Relaxed structures from a DFT study of these cases:
- interstitial C in VSi2 (P6222)
- off-center C on V's site in VSi2 (P6222)
- C on Si's site in VSi2 (P6222)

They can include metastable forms and reference structures, such as a clean host or a free molecule. Learned potentials proposed many of the starting structures, and made any amorphous part.

A periodic cell (CSi161V81), relaxed in r2SCAN:
243
Lattice="13.5865 0 0 -6.7932 11.7662 0 0 0 18.989" pbc="T T T"
Si 3.383 4.581 1.041
Si 1.096 0.627 1.052
Si 5.63 0.647 1.063
Si 10.163 0.64 1.056
V -1.127 1.963 1.058
V 7.926 1.963 1.058
Si 5.689 3.284 1.06
Si 10.22 3.285 1.056
Si -1.138 4.554 1.069
Si 7.902 4.561 1.056
V -3.39 5.882 1.058
V 1.138 5.873 1.077
V 5.665 5.884 1.056
Si -1.103 7.2 1.062
Si 3.42 7.204 1.058
Si 7.953 7.205 1.055
Si -3.421 8.484 1.057
Si 1.106 8.481 1.058
Si 5.636 8.481 1.054
V -5.659 9.804 1.057
V -1.138 9.808 1.061
V 3.394 9.803 1.057
Si -3.377 11.129 1.069
Si 1.155 11.128 1.057
Si 5.684 11.125 1.055
V 3.36 1.989 1.181
Si 1.212 3.254 1.152
Si -0.01 1.273 3.139
V 4.5 3.89 3.142
V 2.264 0.076 3.165
Si 4.539 1.273 3.19
Si 9.058 1.276 3.165
Si 6.793 2.644 3.166
Si 11.323 2.644 3.163
C 2.264 2.748 3.165
V 0.029 3.89 3.187
V 9.058 3.921 3.165
Si 2.264 5.082 3.165
Si -2.261 5.196 3.167
Si 6.789 5.196 3.163
Si 0.01 6.556 3.171
Si 4.519 6.556 3.158
Si 9.058 6.564 3.165
V -2.264 7.842 3.165
V 2.264 7.836 3.165
V 6.793 7.842 3.164
Si -4.529 9.116 3.165
Si 0 9.117 3.166
Si 4.529 9.117 3.164
Si -2.268 10.49 3.171
Si 2.264 10.486 3.165
Si 6.797 10.49 3.159
V -0.001 11.763 3.167
V 4.53 11.763 3.163
V 1.169 1.989 5.149
Si 3.317 3.254 5.177
Si 3.433 0.627 5.277
Si 7.952 0.64 5.274
Si 12.485 0.647 5.266
V 5.656 1.963 5.272
V 10.19 1.963 5.272
Si -1.16 3.284 5.27
Si 7.895 3.285 5.274
Si 1.145 4.581 5.288
Si 5.667 4.554 5.261
Si 10.214 4.561 5.274
V -1.136 5.884 5.274
V 3.391 5.873 5.253
V 7.919 5.882 5.272
Si -3.424 7.205 5.275
Si 1.109 7.204 5.272
Si 5.632 7.2 5.267
Si -1.107 8.481 5.276
Si 3.422 8.481 5.272
Si 7.95 8.484 5.272
V -3.398 9.804 5.272
V 1.134 9.803 5.273
V 5.667 9.808 5.268
Si -5.681 11.129 5.26
Si -1.155 11.125 5.275
Si 3.374 11.128 5.273
Si 5.636 0.641 7.382
Si 10.166 0.64 7.382
Si 1.112 0.657 7.353
V -1.133 1.963 7.377
V 3.396 1.966 7.363
V 7.925 1.961 7.382
Si 1.154 3.268 7.363
Si 5.681 3.284 7.375
Si 10.213 3.283 7.383
Si 3.371 4.542 7.351
Si -1.159 4.558 7.381
Si 7.896 4.561 7.382
V -3.398 5.884 7.384
V 1.13 5.879 7.381
V 5.66 5.881 7.378
Si -1.107 7.205 7.385
Si 3.422 7.196 7.378
Si 7.95 7.206 7.382
Si -3.423 8.483 7.383
Si 1.106 8.481 7.383
Si 5.634 8.482 7.379
V -5.66 9.813 7.377
V -1.132 9.806 7.384
V 3.396 9.803 7.381
Si -3.372 11.129 7.383
Si 1.159 11.127 7.383
Si 5.691 11.132 7.377
V 2.262 0.002 9.487
V 6.792 0.001 9.493
V 11.323 0 9.49
Si 0.002 1.276 9.486
Si 4.525 1.28 9.488
Si 9.057 1.277 9.493
Si 2.266 2.645 9.485
Si 6.79 2.646 9.491
Si 11.324 2.645 9.491
V 0.002 3.921 9.488
V 4.527 3.922 9.487
V 9.057 3.922 9.492
Si -2.264 5.199 9.494
Si 2.27 5.194 9.481
Si 6.791 5.2 9.492
Si 0.002 6.565 9.495
Si 4.528 6.565 9.489
Si 9.057 6.568 9.493
V -2.265 7.845 9.494
V 2.265 7.842 9.492
V 6.793 7.845 9.491
Si -4.531 9.124 9.492
Si 0 9.121 9.494
Si 4.529 9.121 9.49
Si -2.265 10.49 9.495
Si 2.265 10.488 9.493
Si 6.794 10.491 9.489
Si 3.421 0.639 11.602
Si 7.951 0.639 11.604
Si 12.481 0.641 11.601
V 1.133 1.962 11.602
V 5.66 1.961 11.604
V 10.19 1.961 11.603
Si -1.156 3.284 11.602
Si 3.37 3.283 11.603
Si 7.898 3.283 11.603
Si 1.16 4.561 11.6
Si 5.685 4.56 11.602
Si 10.216 4.56 11.604
V -1.132 5.883 11.605
V 3.396 5.882 11.601
V 7.924 5.883 11.603
Si -3.423 7.206 11.605
Si 1.107 7.204 11.604
Si 5.634 7.205 11.602
Si -1.106 8.483 11.605
Si 3.423 8.483 11.603
Si 7.951 8.484 11.603
V -3.397 9.806 11.604
V 1.132 9.805 11.604
V 5.661 9.806 11.601
Si -5.686 11.129 11.602
Si -1.159 11.128 11.606
Si 3.372 11.128 11.603
Si 1.107 0.639 13.716
Si 5.634 0.641 13.718
Si 10.164 0.639 13.715
V -1.131 1.961 13.715
V 3.396 1.962 13.717
V 7.925 1.961 13.715
Si 1.159 3.283 13.716
Si 5.685 3.284 13.716
Si 10.217 3.283 13.716
Si -1.156 4.56 13.716
Si 3.369 4.561 13.718
Si 7.9 4.56 13.715
V -3.396 5.883 13.715
V 1.133 5.882 13.717
V 5.661 5.883 13.714
Si -1.105 7.205 13.717
Si 3.421 7.204 13.714
Si 7.952 7.206 13.714
Si -3.422 8.484 13.716
Si 1.106 8.483 13.716
Si 5.635 8.483 13.713
V -5.661 9.806 13.715
V -1.133 9.806 13.717
V 3.396 9.805 13.714
Si -3.371 11.129 13.717
Si 1.157 11.128 13.716
Si 5.687 11.128 13.713
V 2.267 0.002 15.832
V 6.792 0 15.829
V 11.323 0.001 15.826
Si 0.004 1.28 15.831
Si 4.526 1.276 15.833
Si 9.058 1.277 15.825
Si 2.263 2.645 15.834
Si 6.791 2.645 15.827
Si 11.325 2.646 15.828
V 0.002 3.922 15.831
V 4.526 3.921 15.831
V 9.058 3.922 15.826
Si -2.262 5.2 15.827
Si 2.259 5.194 15.837
Si 6.793 5.199 15.825
Si 0 6.565 15.83
Si 4.527 6.565 15.824
Si 9.058 6.568 15.825
V -2.264 7.845 15.827
V 2.264 7.842 15.827
V 6.794 7.845 15.825
Si -4.527 9.124 15.827
Si 0 9.121 15.828
Si 4.529 9.121 15.824
Si -2.265 10.491 15.83
Si 2.264 10.488 15.826
Si 6.794 10.49 15.824
Si 7.95 0.64 17.937
Si 12.479 0.641 17.936
V 5.662 1.963 17.942
V 10.19 1.961 17.936
Si -1.152 3.284 17.943
Si 7.902 3.283 17.936
Si 5.688 4.558 17.937
Si 10.22 4.561 17.937
V -1.131 5.881 17.941
V 3.399 5.879 17.937
V 7.927 5.884 17.935
Si -3.422 7.206 17.937
Si 1.107 7.196 17.941
Si 5.636 7.205 17.934
Si -1.105 8.482 17.94
Si 3.423 8.481 17.935
Si 7.952 8.483 17.936
V -3.398 9.813 17.942
V 1.133 9.803 17.938
V 5.66 9.806 17.934
Si -5.686 11.129 17.935
Si -1.162 11.132 17.942
Si 3.37 11.127 17.935
Si 3.417 0.657 17.965
V 1.133 1.966 17.955
Si 3.374 3.268 17.956
Si 1.158 4.542 17.968
